Relaxed point defects in ZrTaN (P4/nmm)

Each is one defect in a periodic cell, named by the atoms that it adds and removes. Nearby atoms may have rearranged, and its site needn't be the most stable one. Unless it was free, the lattice is the bulk crystal's, which may come from another functional.

One Zr vacancy (N16Ta16Zr15), relaxed in r2SCAN:
47
Lattice="-6.6794 -6.6794 0 6.6794 -6.6794 0 0 6.6794 7.7792" pbc="T T T"
N -0.902 -10.787 1.087
Zr -2.505 -9.184 1.109
Zr 0.835 -9.229 1.103
N -4.108 -7.581 1.087
N -0.848 -7.527 1.091
N 2.518 -7.527 1.091
Zr -2.55 -5.844 1.103
Zr 0.835 -5.844 1.145
Zr 4.219 -5.844 1.103
N -0.848 -4.162 1.091
N 2.518 -4.162 1.091
N -4.108 -4.108 1.087
Zr -2.505 -2.505 1.109
Zr 0.835 -2.46 1.103
N -0.902 -0.902 1.087
Ta -4.229 -4.229 3.141
Ta 5.899 -4.229 3.141
Ta -0.78 -0.78 3.141
Ta 2.45 -0.78 3.141
Ta -0.852 -7.531 3.191
Ta 2.521 -7.531 3.191
Ta -0.852 -4.158 3.191
Ta 2.521 -4.158 3.191
Ta 0.835 -5.844 4.475
Ta -2.515 -5.844 4.565
Ta -5.844 -2.515 4.565
Ta -2.505 -2.505 4.559
Ta 0.835 -2.495 4.565
Ta 4.175 -2.505 4.559
Ta -2.495 0.835 4.565
Ta 0.835 0.835 4.687
N 0.835 -5.844 6.588
Zr -0.782 -4.228 6.655
Zr 2.451 -4.228 6.655
N -2.505 -2.505 6.665
N 0.835 -2.522 6.683
N 4.175 -2.505 6.665
Zr -0.856 -0.856 6.661
Zr 2.525 -0.856 6.661
Zr -4.228 -0.782 6.655
Zr 5.898 -0.782 6.655
N -2.522 0.835 6.683
N 4.192 0.835 6.683
Zr -0.856 2.525 6.661
Zr 2.525 2.525 6.661
N 0.835 4.192 6.683
N 0.835 0.835 6.758
